Relaxed structures: In0.625Ga0.375As0.5P0.5/In0.4375Al0.5Ga0.0625As on InP(001)

Each layer is strained to the substrate's lattice, and an alloy is one quasirandom cell.

A superlattice of the two layers (Al14As36Ga12In22P12), relaxed in r2SCAN:
96
Lattice="8.3226 0 0 0 8.3226 0 0 0 34.636" pbc="T T T"
In 8.29 0.009 0.641
Ga 4.212 0.002 0.695
Ga 8.242 4.144 0.715
In 4.234 4.163 0.798
As 2.165 0.104 2.072
As 1.95 4.061 2.13
P 6.374 4.17 2.234
As 6.177 8.309 2.197
Ga 6.271 2.109 3.542
In 2.018 6.269 3.549
Ga 2.059 2.058 3.568
Ga 6.315 6.208 3.555
P 4.173 2.108 4.801
P 8.312 1.986 4.893
As 4.265 6.214 4.909
P 8.221 6.338 4.988
Ga 8.252 0.024 6.304
In 4.222 0.071 6.358
In 4.172 4.087 6.41
In 8.306 4.139 6.362
As 1.951 0.018 7.75
P 6.373 0.034 7.772
P 2.073 4.146 7.851
P 6.247 4.142 7.873
In 6.317 2.063 9.326
In 2.055 6.224 9.329
In 6.276 6.274 9.284
In 2.008 2.103 9.373
As 4.187 1.966 10.847
P 8.296 2.192 10.913
As 8.309 6.13 10.944
As 4.18 6.363 10.88
In 8.314 0.063 12.317
In 4.232 4.146 12.311
Ga 4.189 0.026 12.357
Ga 8.255 4.086 12.364
As 2.009 4.051 13.724
As 6.173 0.011 13.842
As 2.172 0.108 13.777
P 6.321 4.137 13.808
Ga 6.28 6.174 15.132
Ga 2.106 2.103 15.225
Ga 6.237 2.136 15.191
In 2.061 6.221 15.187
P 8.319 2.158 16.475
P 8.203 6.156 16.529
P 4.181 2.099 16.562
As 4.292 6.225 16.607
Al 8.283 4.149 17.831
Al 4.211 0.049 17.908
In 8.272 0.008 17.901
Al 4.196 4.111 17.901
As 2.064 4.238 19.167
As 6.256 4.125 19.292
As 2.177 8.24 19.311
As 6.144 0.027 19.454
Al 2.095 6.187 20.685
Al 6.223 6.186 20.706
In 2.084 2.129 20.754
Al 6.233 2.132 20.771
As 4.156 6.124 22.084
As 8.321 6.151 22.06
As 4.266 2.183 22.231
As 8.214 2.17 22.221
Al 4.182 4.198 23.624
Ga 8.283 4.207 23.617
In 4.193 8.274 23.634
In 8.284 8.276 23.641
As 2.084 4.173 24.948
As 6.218 4.281 25.06
As 2.078 0.002 25.16
As 6.238 8.217 25.272
In 6.219 2.145 26.644
In 2.099 2.151 26.642
In 2.098 6.184 26.645
Al 6.223 6.19 26.643
As 8.214 6.108 28.083
As 8.322 2.204 28.206
As 4.27 6.224 28.166
As 4.158 2.088 28.29
Al 4.186 4.195 29.595
Al 8.286 4.199 29.629
Al 4.19 8.279 29.602
In 8.293 8.28 29.568
As 2.096 4.288 30.931
As 6.211 4.176 31.038
As 2.164 8.202 31.02
As 6.157 8.308 31.11
In 2.108 2.113 32.43
Al 6.214 2.1 32.42
Al 2.099 6.214 32.477
Al 6.218 6.223 32.472
As 8.206 2.193 33.839
As 8.313 6.128 33.825
As 4.279 2.021 33.917
As 4.166 6.301 33.882
